Relaxed surfaces of FeCo3 (Pm-3m)

Miller indices refer to the conventional cell with roughly a = 3.5 Å. A slab's termination, or an adsorbate's site, needn't be the most stable one. Unless it was free, the lattice is the bulk crystal's, which may come from another functional.

A (111) slab (15 Co and 5 Fe atoms, net moment 38.3 μB), relaxed in RPBE:
20
Lattice="5.0638 0 0 2.5319 4.3854 0 0 0 22.4091" pbc="T T F"
Fe 0 0 7.088
Co 2.532 0.008 7.119
Co 1.273 2.189 7.119
Co 3.791 2.189 7.119
Co 1.265 0.731 9.131
Co 3.798 0.731 9.131
Co 2.532 2.924 9.131
Fe 5.064 2.924 9.161
Fe 2.532 1.462 11.205
Co 5.064 1.462 11.205
Co 3.798 3.654 11.205
Co 6.33 3.654 11.205
Fe 0 0 13.248
Co 3.798 2.193 13.278
Co 6.329 2.193 13.278
Co 5.064 4.385 13.278
Co 1.273 0.735 15.29
Co 3.791 0.735 15.29
Co 2.532 2.916 15.29
Fe 5.064 2.924 15.321

A (111) slab with N added as an adsorbate (45 Co, 15 Fe and 1 N atoms, net moment 113.2 μB), relaxed in RPBE with the first 36 atoms held:
61
Lattice="7.5957 4.3854 0 0 8.7708 0 0 0 22.4091" pbc="T T F"
Fe 0 0 5.838
Fe 2.532 4.385 5.838
Fe 5.064 8.771 5.838
Co 1.273 2.189 5.869
Co 3.791 2.189 5.869
Co 0 4.393 5.869
Co 5.064 4.393 5.869
Co 1.259 6.574 5.869
Co 3.805 6.574 5.869
Co 6.323 6.574 5.869
Co 2.532 8.779 5.869
Co 6.337 10.96 5.869
Co 1.265 0.731 7.881
Fe 0 2.924 7.911
Co 2.532 2.924 7.881
Fe 5.064 2.924 7.911
Co 1.266 5.116 7.881
Co 3.797 5.116 7.881
Co 6.33 5.116 7.881
Co 0 7.309 7.881
Fe 2.532 7.309 7.911
Co 5.064 7.309 7.881
Co 3.798 9.501 7.881
Co 6.329 9.501 7.881
Co 0 1.462 9.955
Fe 2.532 1.462 9.955
Co 1.266 3.654 9.955
Co 3.798 3.654 9.955
Co 6.33 3.654 9.955
Fe 0 5.847 9.955
Co 2.532 5.847 9.955
Fe 5.064 5.847 9.955
Co 1.266 8.04 9.955
Co 3.798 8.04 9.955
Co 6.33 8.04 9.955
Co 5.064 10.233 9.955
Fe 0 0 12.026
Co 1.269 2.188 12.042
Co 3.799 2.194 12.011
Co 0 4.383 12.011
Fe 2.532 4.385 12.001
Co 5.067 4.391 12.042
Co 1.26 6.578 12.042
Co 3.796 6.579 12.011
Co 6.327 6.573 12.042
Co 2.529 8.776 12.042
Fe 5.064 8.771 12.001
Co 6.336 10.963 12.042
Co 2.533 2.923 14.024
Fe 5.024 2.901 14.045
Fe 0 2.969 14.045
Co 1.265 5.115 14.024
Co 3.797 5.117 14.024
Fe 2.571 7.286 14.045
Co 5.063 7.309 14.024
Co 3.798 9.503 14.024
Co 6.331 9.501 14.024
Co 1.318 0.761 14.126
Co 6.277 5.146 14.126
Co 0 7.249 14.126
N 0 0 15.016

A (111) slab with N added as an adsorbate (45 Co, 15 Fe and 1 N atoms, net moment 113.2 μB), relaxed in RPBE with the first 36 atoms held:
61
Lattice="7.5957 4.3854 0 0 8.7708 0 0 0 22.4091" pbc="T T F"
Fe 0 0 5.838
Fe 2.532 4.385 5.838
Fe 5.064 8.771 5.838
Co 1.273 2.189 5.869
Co 3.791 2.189 5.869
Co 0 4.393 5.869
Co 5.064 4.393 5.869
Co 1.259 6.574 5.869
Co 3.805 6.574 5.869
Co 6.323 6.574 5.869
Co 2.532 8.779 5.869
Co 6.337 10.96 5.869
Co 1.265 0.731 7.881
Fe 0 2.924 7.911
Co 2.532 2.924 7.881
Fe 5.064 2.924 7.911
Co 1.266 5.116 7.881
Co 3.797 5.116 7.881
Co 6.33 5.116 7.881
Co 0 7.309 7.881
Fe 2.532 7.309 7.911
Co 5.064 7.309 7.881
Co 3.798 9.501 7.881
Co 6.329 9.501 7.881
Co 0 1.462 9.955
Fe 2.532 1.462 9.955
Co 1.266 3.654 9.955
Co 3.798 3.654 9.955
Co 6.33 3.654 9.955
Fe 0 5.847 9.955
Co 2.532 5.847 9.955
Fe 5.064 5.847 9.955
Co 1.266 8.04 9.955
Co 3.798 8.04 9.955
Co 6.33 8.04 9.955
Co 5.064 10.233 9.955
Fe 0 0.003 12.011
Co 1.262 2.193 12.02
Co 3.801 2.196 12.044
Fe 2.531 4.389 12.011
Co 5.064 4.38 12.043
Co 1.269 6.578 12.02
Co 3.8 6.571 12.035
Co 6.327 6.571 12.035
Co 2.532 8.773 12.021
Fe 5.064 8.775 12.01
Co 7.595 8.773 12.021
Co 6.326 10.967 12.044
Fe 0 2.931 14.044
Co 2.498 2.888 14.029
Co 1.252 5.119 14.024
Co 0.033 7.274 14.029
Fe 2.531 7.316 14.044
Co 5.063 7.353 14.028
Co 1.28 9.504 14.024
Co 3.781 9.499 14.032
Co 6.346 9.499 14.032
Co 3.751 5.127 14.106
Co 6.376 5.127 14.105
Fe 5.063 11.622 14.112
N 5.063 4.377 15.02

A (111) slab with N added as an adsorbate (45 Co, 15 Fe and 1 N atoms, net moment 113.8 μB), relaxed in RPBE with the first 36 atoms held:
61
Lattice="7.5957 4.3854 0 0 8.7708 0 0 0 22.4091" pbc="T T F"
Fe 0 0 5.838
Fe 2.532 4.385 5.838
Fe 5.064 8.771 5.838
Co 1.273 2.189 5.869
Co 3.791 2.189 5.869
Co 0 4.393 5.869
Co 5.064 4.393 5.869
Co 1.259 6.574 5.869
Co 3.805 6.574 5.869
Co 6.323 6.574 5.869
Co 2.532 8.779 5.869
Co 6.337 10.96 5.869
Co 1.265 0.731 7.881
Fe 0 2.924 7.911
Co 2.532 2.924 7.881
Fe 5.064 2.924 7.911
Co 1.266 5.116 7.881
Co 3.797 5.116 7.881
Co 6.33 5.116 7.881
Co 0 7.309 7.881
Fe 2.532 7.309 7.911
Co 5.064 7.309 7.881
Co 3.798 9.501 7.881
Co 6.329 9.501 7.881
Co 0 1.462 9.955
Fe 2.532 1.462 9.955
Co 1.266 3.654 9.955
Co 3.798 3.654 9.955
Co 6.33 3.654 9.955
Fe 0 5.847 9.955
Co 2.532 5.847 9.955
Fe 5.064 5.847 9.955
Co 1.266 8.04 9.955
Co 3.798 8.04 9.955
Co 6.33 8.04 9.955
Co 5.064 10.233 9.955
Co 1.264 2.184 12.018
Co 3.791 2.198 12.018
Fe 2.523 4.39 12.013
Co 5.056 4.388 12.018
Co 3.804 6.584 12.018
Co 6.331 6.57 12.018
Fe 0 8.761 12.013
Co 2.54 8.774 12.018
Fe 5.073 8.776 12.013
Co 0 4.385 12.063
Co 1.267 6.578 12.063
Co 6.329 10.964 12.063
Fe 0 2.875 14.045
Co 2.518 2.912 14.022
Fe 5.021 2.948 14.045
Co 3.801 5.134 14.022
Co 6.313 5.11 14.022
Fe 2.574 7.333 14.045
Co 5.078 7.297 14.022
Co 1.283 9.495 14.022
Co 3.795 9.52 14.022
Co 1.29 5.102 14.161
Co 0 7.337 14.161
Co 6.305 9.488 14.161
N 0 5.847 15.125

A (111) slab with O added as an adsorbate (45 Co, 15 Fe and 1 O atoms, net moment 115.7 μB), relaxed in RPBE with the first 36 atoms held:
61
Lattice="7.5957 4.3854 0 0 8.7708 0 0 0 22.4091" pbc="T T F"
Fe 0 0 5.838
Fe 2.532 4.385 5.838
Fe 5.064 8.771 5.838
Co 1.273 2.189 5.869
Co 3.791 2.189 5.869
Co 0 4.393 5.869
Co 5.064 4.393 5.869
Co 1.259 6.574 5.869
Co 3.805 6.574 5.869
Co 6.323 6.574 5.869
Co 2.532 8.779 5.869
Co 6.337 10.96 5.869
Co 1.265 0.731 7.881
Fe 0 2.924 7.911
Co 2.532 2.924 7.881
Fe 5.064 2.924 7.911
Co 1.266 5.116 7.881
Co 3.797 5.116 7.881
Co 6.33 5.116 7.881
Co 0 7.309 7.881
Fe 2.532 7.309 7.911
Co 5.064 7.309 7.881
Co 3.798 9.501 7.881
Co 6.329 9.501 7.881
Co 0 1.462 9.955
Fe 2.532 1.462 9.955
Co 1.266 3.654 9.955
Co 3.798 3.654 9.955
Co 6.33 3.654 9.955
Fe 0 5.847 9.955
Co 2.532 5.847 9.955
Fe 5.064 5.847 9.955
Co 1.266 8.04 9.955
Co 3.798 8.04 9.955
Co 6.33 8.04 9.955
Co 5.064 10.233 9.955
Fe 2.538 4.384 11.984
Co 5.074 4.386 12.033
Co 1.262 6.567 12.011
Co 3.792 6.575 12.007
Co 2.522 8.771 12.033
Fe 5.057 8.769 11.984
Co 3.803 10.961 12.007
Co 6.334 10.952 12.011
Co 1.26 2.185 12.079
Co 0 4.361 12.052
Co 6.336 6.57 12.079
Fe 0 8.769 12.062
Co 2.578 2.947 14.009
Co 1.274 5.118 14.021
Co 3.807 5.131 14.013
Co 0 7.23 14.029
Fe 2.52 7.306 14.034
Co 5.018 7.332 14.009
Co 3.788 9.516 14.013
Co 6.321 9.504 14.021
Fe 5.075 11.692 14.034
Fe 0 2.98 14.192
Co 6.275 5.116 14.163
Co 1.321 9.502 14.163
O 0 1.454 15.285

A (111) slab with O added as an adsorbate (45 Co, 15 Fe and 1 O atoms, net moment 115.9 μB), relaxed in RPBE with the first 36 atoms held:
61
Lattice="7.5957 4.3854 0 0 8.7708 0 0 0 22.4091" pbc="T T F"
Fe 0 0 5.838
Fe 2.532 4.385 5.838
Fe 5.064 8.771 5.838
Co 1.273 2.189 5.869
Co 3.791 2.189 5.869
Co 0 4.393 5.869
Co 5.064 4.393 5.869
Co 1.259 6.574 5.869
Co 3.805 6.574 5.869
Co 6.323 6.574 5.869
Co 2.532 8.779 5.869
Co 6.337 10.96 5.869
Co 1.265 0.731 7.881
Fe 0 2.924 7.911
Co 2.532 2.924 7.881
Fe 5.064 2.924 7.911
Co 1.266 5.116 7.881
Co 3.797 5.116 7.881
Co 6.33 5.116 7.881
Co 0 7.309 7.881
Fe 2.532 7.309 7.911
Co 5.064 7.309 7.881
Co 3.798 9.501 7.881
Co 6.329 9.501 7.881
Co 0 1.462 9.955
Fe 2.532 1.462 9.955
Co 1.266 3.654 9.955
Co 3.798 3.654 9.955
Co 6.33 3.654 9.955
Fe 0 5.847 9.955
Co 2.532 5.847 9.955
Fe 5.064 5.847 9.955
Co 1.266 8.04 9.955
Co 3.798 8.04 9.955
Co 6.33 8.04 9.955
Co 5.064 10.233 9.955
Co 1.265 2.187 12.008
Co 3.793 2.197 12.008
Fe 2.519 4.393 12.019
Co 5.058 4.388 12.008
Co 3.803 6.582 12.008
Co 6.331 6.572 12.008
Fe 0 8.756 12.019
Co 2.538 8.773 12.008
Fe 5.076 8.778 12.019
Co 0 4.391 12.072
Co 1.261 6.575 12.072
Co 6.334 10.961 12.072
Fe 0 2.863 14.03
Co 2.518 2.905 14.018
Fe 5.011 2.954 14.03
Co 3.807 5.137 14.018
Co 6.307 5.114 14.018
Fe 2.585 7.339 14.03
Co 5.078 7.291 14.018
Co 1.289 9.499 14.018
Co 3.789 9.523 14.018
Co 1.31 5.091 14.172
Co 0 7.36 14.172
Co 6.286 9.476 14.172
O 0 5.847 15.275

A (111) slab with O added as an adsorbate (45 Co, 15 Fe and 1 O atoms, net moment 115.6 μB), relaxed in RPBE with the first 36 atoms held:
61
Lattice="7.5957 4.3854 0 0 8.7708 0 0 0 22.4091" pbc="T T F"
Fe 0 0 5.838
Fe 2.532 4.385 5.838
Fe 5.064 8.771 5.838
Co 1.273 2.189 5.869
Co 3.791 2.189 5.869
Co 0 4.393 5.869
Co 5.064 4.393 5.869
Co 1.259 6.574 5.869
Co 3.805 6.574 5.869
Co 6.323 6.574 5.869
Co 2.532 8.779 5.869
Co 6.337 10.96 5.869
Co 1.265 0.731 7.881
Fe 0 2.924 7.911
Co 2.532 2.924 7.881
Fe 5.064 2.924 7.911
Co 1.266 5.116 7.881
Co 3.797 5.116 7.881
Co 6.33 5.116 7.881
Co 0 7.309 7.881
Fe 2.532 7.309 7.911
Co 5.064 7.309 7.881
Co 3.798 9.501 7.881
Co 6.329 9.501 7.881
Co 0 1.462 9.955
Fe 2.532 1.462 9.955
Co 1.266 3.654 9.955
Co 3.798 3.654 9.955
Co 6.33 3.654 9.955
Fe 0 5.847 9.955
Co 2.532 5.847 9.955
Fe 5.064 5.847 9.955
Co 1.266 8.04 9.955
Co 3.798 8.04 9.955
Co 6.33 8.04 9.955
Co 5.064 10.233 9.955
Co 1.266 2.2 12.013
Co 0.001 4.388 12.018
Fe 2.536 4.398 12.006
Fe 7.592 4.398 12.006
Co 1.265 6.585 12.013
Co 3.797 6.568 12.033
Co 6.331 6.568 12.033
Co 2.531 8.773 12.018
Fe 5.064 8.768 12
Co 3.808 10.965 12.04
Co 6.319 10.965 12.04
Co 5.064 4.378 12.076
Fe -0.001 2.934 14.042
Co 2.5 2.884 14.015
Co 1.25 5.119 14.018
Co 0.032 7.269 14.015
Fe 2.532 7.319 14.042
Co 5.064 7.354 14.021
Co 1.282 9.504 14.018
Co 3.787 9.499 14.027
Co 6.34 9.499 14.027
Co 3.742 5.129 14.131
Co 6.386 5.129 14.131
Fe 5.064 11.645 14.184
O 5.064 4.41 15.254
